Relaxed point defects in YCu3I6 (Pmn21)

Each is one defect in a periodic cell, named by the atoms that it adds and removes. Nearby atoms may have rearranged, and its site needn't be the most stable one. Unless it was free, the lattice is the bulk crystal's, which may come from another functional.

Cu in place of one I atom (Cu19I35Y6, charge +2), loosely relaxed in r2SCAN+rVV10:
60
Lattice="0 7.4285 -6.9363 12.553 0 -6.9363 0 -7.4285 -13.8726" pbc="T T T"
I 12.52 -0.714 -26.087
I 12.489 -3.133 -22.602
I 6.23 0.77 -22.649
I 8.392 -3.036 -22.537
Cu 4.568 -0.85 -21.546
Cu 7.358 -1.03 -21.307
Y 12.478 -5.633 -21.027
I 10.282 -4.279 -19.21
I 12.49 -0.738 -19.227
I 10.329 3.07 -19.229
I 6.189 -4.33 -19.026
I 4.032 -0.536 -19.041
I 8.393 -0.549 -19.041
Cu 10.53 -6.715 -18.772
Cu 1.773 0.846 -18.227
Cu 10.804 0.833 -18.097
Cu 12.487 -4.602 -18.04
Cu 12.452 2.979 -17.785
Y 6.229 -1.843 -17.353
Cu 1.927 2.823 -16.56
I 12.417 -3.294 -15.727
I 8.438 -3.152 -15.693
I 6.232 0.737 -15.666
I 8.426 4.282 -15.681
I 4.059 -3.119 -15.639
I 2.076 0.45 -15.597
I 10.329 0.487 -15.614
I 12.442 4.25 -15.611
Cu 7.951 -0.864 -14.651
Cu 4.74 -0.946 -14.515
Cu 6.287 -3.054 -14.344
Cu 6.279 4.239 -14.347
Y 12.467 1.805 -13.876
Y 0.135 1.904 -13.739
I 2.204 -4.263 -12.326
I 12.47 -0.769 -12.196
I 10.284 3.116 -12.213
I 6.248 -4.307 -12.141
I 4.026 -0.576 -12.094
I 8.407 -0.562 -12.141
I 2.17 3.125 -12.063
I 6.216 3.127 -12.097
I 8.319 6.825 -12.115
Cu 10.762 0.834 -11.191
Cu 1.676 0.778 -11.15
Cu 12.466 2.955 -10.9
Y 6.267 -1.85 -10.469
Y 6.151 5.563 -10.369
I 6.177 0.712 -8.759
I 4.056 -3.163 -8.736
I 10.29 0.533 -8.693
I 3.961 4.305 -8.68
I 2.055 0.45 -8.642
Cu 7.712 -0.967 -7.663
Cu 4.46 -0.825 -7.693
Cu 6.157 4.12 -7.443
I 2.107 3.085 -5.266
I 4.018 -0.604 -5.183
Cu 1.667 0.791 -4.251
I 2.16 0.525 -1.733

Cu in place of one I atom (Cu19I35Y6, charge -2), relaxed in r2SCAN+rVV10:
60
Lattice="0 7.4285 -6.9363 12.553 0 -6.9363 0 -7.4285 -13.8726" pbc="T T T"
I 12.366 -1.042 -26.228
Cu 12.138 0.682 -24.341
I 10.206 0.411 -22.661
I 6.21 0.723 -22.638
Cu 7.957 -0.861 -21.608
Cu 4.406 -0.804 -21.607
Cu 6.175 -2.808 -21.291
I 10.431 3.049 -19.463
I 12.531 -0.618 -19.386
I 6.208 -4.204 -19.158
I 10.39 -4.152 -19.117
I 4.034 -0.453 -19.076
I 8.368 -0.48 -19.097
Cu 10.737 0.806 -18.223
Cu 12.525 2.779 -18.011
Cu 1.791 1.413 -17.918
Y 6.202 -1.782 -17.399
I 8.451 -3.115 -15.782
I 12.507 4.084 -15.798
I 10.352 0.572 -15.672
I 8.461 4.302 -15.707
I 4.127 -3.183 -15.637
I 2.422 0.36 -15.596
I 6.32 0.754 -15.647
I 2.114 -6.908 -15.512
I 0.065 -3.379 -15.541
Cu 8.08 -0.842 -14.685
Cu 4.624 -0.871 -14.61
Y 0.006 1.862 -14.616
Cu 6.343 -2.861 -14.365
Cu 6.298 4.626 -14.336
Y 12.524 1.783 -13.906
Y 0.057 -5.662 -13.418
I 2.106 3.035 -12.478
I 6.226 -4.243 -12.224
Cu 2.032 -4.012 -12.245
I 12.527 -0.757 -12.2
I 8.449 -0.555 -12.15
I 10.348 3.026 -12.203
I 6.22 3.168 -12.233
I 8.285 6.894 -12.186
I 4.025 -0.702 -12.106
Cu 1.746 0.796 -11.256
Cu 10.812 0.78 -11.075
Cu 0.075 -4.421 -10.775
Cu 12.532 2.869 -10.835
Y 6.237 5.596 -10.474
Y 6.29 -1.835 -10.446
I 4.122 -3.146 -8.768
I 0.047 -2.811 -8.802
I 6.233 0.733 -8.776
I 4.028 4.314 -8.792
I 2.19 0.597 -8.719
I 8.361 4.258 -8.75
I 10.36 0.574 -8.575
Cu 4.464 -0.817 -7.753
Cu 8.057 -0.794 -7.789
I 2.141 3.061 -5.285
I 4.026 -0.569 -5.218
Cu 1.707 0.795 -4.165

Cu in place of one I atom (Cu19I35Y6, charge +1, atomic moments summing to 0.6 μB), relaxed in r2SCAN+rVV10:
60
Lattice="0 7.4285 -6.9363 12.553 0 -6.9363 0 -7.4285 -13.8726" pbc="T T T"
I 12.539 -0.719 -26.139
I 12.495 -3.119 -22.685
I 8.447 -2.984 -22.617
I 6.265 0.774 -22.645
Cu 4.611 -0.832 -21.551
Cu 7.329 -1.09 -21.303
Y 12.505 -5.604 -21.096
I 10.293 -4.217 -19.292
I 12.49 -0.765 -19.191
I 10.359 3.061 -19.158
I 6.205 -4.272 -19.051
I 4.048 -0.513 -19.051
I 8.374 -0.546 -19.041
Cu 10.597 -6.642 -18.844
Cu 1.799 0.818 -18.242
Cu 12.437 -4.768 -18.07
Cu 10.817 0.816 -18.056
Cu 12.528 2.871 -17.737
Y 6.222 -1.815 -17.319
Cu 1.927 2.777 -16.624
I 12.298 -3.441 -15.776
I 4.04 -3.111 -15.637
I 8.384 -3.144 -15.637
I 2.017 0.394 -15.612
I 10.299 0.464 -15.588
I 6.211 0.749 -15.637
I 8.461 4.285 -15.648
I 12.485 4.255 -15.629
Cu 7.881 -0.871 -14.556
Cu 4.652 -0.903 -14.515
Cu 6.223 -3.015 -14.267
Cu 6.195 4.388 -14.287
Y 12.475 1.793 -13.927
Y 0.1 1.852 -13.711
I 2.153 -4.251 -12.344
I 10.28 3.101 -12.252
I 12.482 -0.777 -12.236
I 6.206 -4.226 -12.056
I 4.031 -0.563 -12.061
I 8.377 -0.591 -12.069
I 2.178 3.115 -12.123
I 6.215 3.091 -12.104
I 8.387 6.88 -12.118
Cu 10.708 0.789 -11.264
Cu 1.72 0.77 -11.154
Cu 12.454 2.855 -10.931
Y 6.169 5.574 -10.452
Y 6.202 -1.813 -10.215
I 6.246 0.948 -8.818
I 3.882 -3.183 -8.71
I 2.065 0.48 -8.652
I 10.349 0.521 -8.731
I 3.993 4.339 -8.703
Cu 7.477 -0.98 -7.559
Cu 6.233 4.005 -7.558
Cu 4.976 -0.903 -7.499
I 2.097 3.111 -5.297
I 3.988 -0.542 -5.17
Cu 1.666 0.808 -4.293
I 2.172 0.534 -1.769

Cu in place of one I atom (Cu19I35Y6, charge -1, atomic moments summing to 0.6 μB), relaxed in r2SCAN+rVV10:
60
Lattice="0 7.4285 -6.9363 12.553 0 -6.9363 0 -7.4285 -13.8726" pbc="T T T"
I 12.461 -1.028 -26.217
Cu 12.3 0.641 -24.312
I 10.363 0.538 -22.645
I 6.257 0.755 -22.645
Cu 4.434 -0.759 -21.636
Cu 7.967 -0.835 -21.61
Cu 6.217 -2.833 -21.328
Y 12.527 1.816 -21.028
I 10.358 3.1 -19.252
I 6.231 -4.157 -19.157
I 12.501 -0.754 -19.246
I 10.46 -4.255 -19.057
I 8.376 -0.458 -19.102
I 4.025 -0.391 -19.091
Cu 10.762 0.8 -18.19
Cu 1.942 1.219 -18.229
Cu 12.515 2.829 -17.902
Y 6.208 -1.751 -17.393
I 4.057 -3.127 -15.701
I 8.421 -3.084 -15.749
I 12.51 4.148 -15.717
I 8.423 4.308 -15.722
I 2.152 -6.869 -15.564
I 0.031 -3.343 -15.565
I 2.215 0.469 -15.648
I 10.352 0.514 -15.645
I 6.237 0.778 -15.644
Cu 4.487 -0.821 -14.669
Cu 8.014 -0.8 -14.687
Cu 6.258 -2.847 -14.408
Cu 6.267 4.605 -14.339
Y 12.512 1.781 -13.887
Y 0.01 -5.707 -13.599
Cu 2.166 -4.166 -12.475
I 6.126 -4.217 -12.26
I 2.147 3.056 -12.281
I 12.516 -0.775 -12.196
I 8.409 -0.543 -12.157
I 10.34 3.054 -12.194
I 6.237 3.179 -12.218
I 8.326 6.911 -12.184
I 3.97 -0.681 -12.146
Cu 1.683 0.77 -11.232
Cu 10.803 0.793 -11.119
Cu 0.287 -4.45 -11.003
Cu 12.54 2.89 -10.862
Y 6.268 5.62 -10.485
Y 6.242 -1.815 -10.45
I 0.08 -3.111 -8.785
I 4.085 -3.135 -8.755
I 6.213 0.752 -8.782
I 8.42 4.31 -8.751
I 4.051 4.351 -8.779
I 2.139 0.529 -8.697
I 10.343 0.539 -8.616
Cu 4.467 -0.81 -7.752
Cu 7.996 -0.804 -7.773
I 2.158 3.06 -5.293
I 4.043 -0.559 -5.218
Cu 1.714 0.785 -4.217

Cu in place of one Y atom (Cu19I36Y5, charge -2), loosely relaxed in r2SCAN+rVV10:
60
Lattice="0 7.4285 -6.9363 12.553 0 -6.9363 0 -7.4285 -13.8726" pbc="T T T"
I 6.339 0.734 -22.68
I 10.454 0.455 -22.646
I 12.544 -3.662 -22.271
Cu 4.406 -0.771 -21.799
Cu 8.117 -0.807 -21.661
Cu 6.255 -2.733 -21.321
Y 12.545 1.745 -20.915
I 0.005 -0.741 -19.315
I 6.221 -4.216 -19.208
I 12.552 -0.795 -19.16
I 4.145 -0.544 -19.187
I 10.389 3.067 -19.196
I 10.228 -4.211 -19.061
I 8.424 -0.503 -19.108
Cu 1.5 0.993 -18.255
Cu 11.073 -6.435 -18.246
Cu 10.795 0.761 -18.141
Cu 12.546 -4.265 -17.963
Cu 12.551 2.834 -17.84
Y 6.209 -1.825 -17.448
I 8.443 4.249 -15.77
I 4.045 -3.133 -15.727
I 8.402 -3.089 -15.731
I 2.099 0.456 -15.715
I 6.217 0.756 -15.74
I 2.214 -6.914 -15.558
I 12.541 -3.193 -15.622
I 10.358 0.527 -15.61
Cu 4.421 -0.8 -14.743
Cu 7.953 -0.799 -14.701
Cu 6.21 -2.85 -14.413
Cu 6.355 4.722 -14.335
Y 12.54 1.797 -13.84
Cu 0.024 -5.386 -13.224
I 2.16 3.076 -12.273
I 6.317 3.19 -12.264
I 6.275 -4.202 -12.247
I 4.136 -0.473 -12.183
I 8.442 -0.536 -12.186
I 10.422 3.105 -12.163
I 8.41 6.858 -12.229
I 2.317 -4.194 -12.121
Cu 1.742 0.783 -11.211
Cu 10.768 0.782 -11.103
Cu 12.55 2.729 -10.666
Y 6.286 -1.806 -10.456
Y 6.319 5.606 -10.487
I 6.279 0.748 -8.801
I 4.143 4.257 -8.837
I 8.451 4.288 -8.758
I 4.154 -3.112 -8.745
I 2.152 0.517 -8.675
I 0.007 4.162 -8.737
I 10.366 0.483 -8.626
Cu 8.183 -0.783 -7.9
Cu 4.554 -0.795 -7.743
I -0.001 -0.748 -5.251
I 4.106 -0.523 -5.223
I 2.109 3.113 -5.234
Cu 1.787 0.783 -4.167

Cu in place of one Y atom (Cu19I36Y5, charge -1, atomic moments summing to 0.9 μB), loosely relaxed in r2SCAN+rVV10:
60
Lattice="0 7.4285 -6.9363 12.553 0 -6.9363 0 -7.4285 -13.8726" pbc="T T T"
Cu 10.982 0.941 -25.097
I 6.327 0.733 -22.684
I 10.464 0.422 -22.609
I 12.526 -3.614 -22.304
Cu 4.4 -0.746 -21.769
Cu 8.088 -0.813 -21.655
Cu 6.256 -2.768 -21.333
I 0.01 -0.629 -19.334
I 6.259 -4.204 -19.203
I 12.545 -0.768 -19.15
I 4.129 -0.532 -19.16
I 10.375 3.085 -19.189
I 10.313 -4.277 -19.148
I 8.43 -0.505 -19.111
Cu 1.625 0.939 -18.196
Cu 10.779 0.784 -18.141
Cu 12.549 -4.338 -17.887
Cu 12.542 2.867 -17.837
Y 6.227 -1.817 -17.448
I 8.419 -3.106 -15.754
I 8.431 4.273 -15.763
I 4.068 -3.127 -15.735
I 2.107 0.454 -15.678
I 6.235 0.743 -15.747
I 12.546 4.193 -15.668
I 2.203 -6.9 -15.561
I 12.542 -3.195 -15.618
I 10.36 0.537 -15.61
Cu 4.48 -0.817 -14.725
Cu 8.003 -0.805 -14.73
Cu 6.246 -2.855 -14.413
Cu 6.321 4.693 -14.354
Y -0.001 1.775 -13.93
Y 12.543 1.808 -13.857
Cu 0.018 -5.322 -13.339
I 6.294 3.205 -12.263
I 2.227 -4.245 -12.222
I 6.261 -4.195 -12.244
I 4.111 -0.499 -12.18
I 8.435 -0.541 -12.198
I 2.164 3.094 -12.249
I 8.424 6.865 -12.218
I 10.431 3.108 -12.135
Cu 1.744 0.798 -11.206
Cu 10.724 0.746 -11.114
Cu 12.551 2.637 -10.655
Y 6.278 -1.804 -10.472
Y 6.311 5.607 -10.495
I 4.126 -3.11 -8.769
I 6.272 0.741 -8.806
I 4.124 4.295 -8.819
I 8.448 4.293 -8.771
I 2.161 0.531 -8.67
I 10.361 0.486 -8.632
Cu 8.161 -0.778 -7.883
Cu 4.531 -0.796 -7.764
I 0.003 -0.739 -5.25
I 4.116 -0.517 -5.235
I 2.106 3.119 -5.208
Cu 1.842 0.752 -4.18
